Relaxed structures: P63/mmc InSe(0001) on R-3m NaInSe2(01-12)

2 cells of InSe(0001) on 1 of NaInSe2(01-12), with [11-20] along [2-1-10]; the film is strained by +4.3% and −1.1% in the plane and −0.9% along its normal. The learned potential PET-MAD placed the film on the substrate, for up to three pairs of terminations. DFT then relaxed up to 6 Å on each side of the interface, with the rest of the substrate held and the rest of the film rigid, and the same atoms of each slab alone.

The interface (19 In, 7 Na and 26 Se atoms), relaxed in r2SCAN+rVV10:
52
Lattice="3.9795 0 0 0 7.27 0 0 0 60.48" pbc="T T F"
Se 0.026 5.424 6.507
Na 0.008 0.602 8.114
In 2.011 4.713 8.07
Se 3.974 3.268 9.55
Se 1.995 6.663 9.914
Na 1.991 1.908 11.353
In 0.002 5.431 11.38
Se 1.99 4.356 12.949
Se 0 0.382 13.062
Na 0 2.913 14.64
In 1.99 6.548 14.64
Se 0 5.445 16.219
Se 1.99 1.471 16.331
In 0 0.367 17.91
Na 1.99 4.003 17.91
Se 1.99 6.534 19.488
Se 0 2.56 19.601
In 1.99 1.457 21.18
Na 0 5.092 21.18
Se 0 0.353 22.758
Se 1.99 3.65 22.871
In 3.978 2.568 24.443
Na 1.99 6.107 24.458
Se 1.986 1.347 25.915
Se 0.004 4.766 26.243
In 1.975 3.335 27.718
Na 3.973 0.117 27.776
Se 3.962 2.621 29.267
Se 1.961 1.6 32.017
Se 3.95 5.299 31.952
In 1.96 4.02 33.175
In 3.95 0.373 33.25
In 3.948 0.369 36.018
In 1.958 4.012 35.985
Se 1.958 1.626 37.227
Se 3.948 5.261 37.227
Se 3.95 0.354 40.342
Se 1.96 3.989 40.342
In 1.96 1.608 41.575
In 3.95 5.244 41.575
In 1.959 1.6 44.372
In 3.949 5.235 44.372
Se 3.95 0.348 45.604
Se 1.96 3.983 45.604
Se 1.958 1.622 48.72
Se 3.947 5.257 48.72
In 3.947 0.367 49.951
In 1.958 4.002 49.951
In 3.958 0.38 52.75
In 1.968 4.015 52.75
Se 1.968 1.634 53.982
Se 3.958 5.269 53.982

The strained slab of P63/mmc InSe(0001) alone (12 In and 12 Se atoms), relaxed in r2SCAN+rVV10:
24
Lattice="3.9795 0 0 0 7.27 0 0 0 35.84" pbc="T T F"
Se 1.962 1.635 6.912
Se 3.95 5.271 6.912
In 3.95 0.382 8.147
In 1.96 4.018 8.146
In 3.946 0.369 10.945
In 1.956 4.003 10.944
Se 1.955 1.624 12.174
Se 3.945 5.259 12.174
Se 3.946 0.352 15.288
Se 1.956 3.987 15.288
In 1.957 1.607 16.522
In 3.947 5.242 16.522
In 1.956 1.598 19.318
In 3.946 5.233 19.318
Se 3.946 0.346 20.551
Se 1.956 3.981 20.551
Se 1.954 1.62 23.666
Se 3.944 5.255 23.666
In 3.944 0.365 24.898
In 1.954 4 24.898
In 3.954 0.378 27.697
In 1.965 4.013 27.697
Se 1.964 1.632 28.928
Se 3.954 5.267 28.928
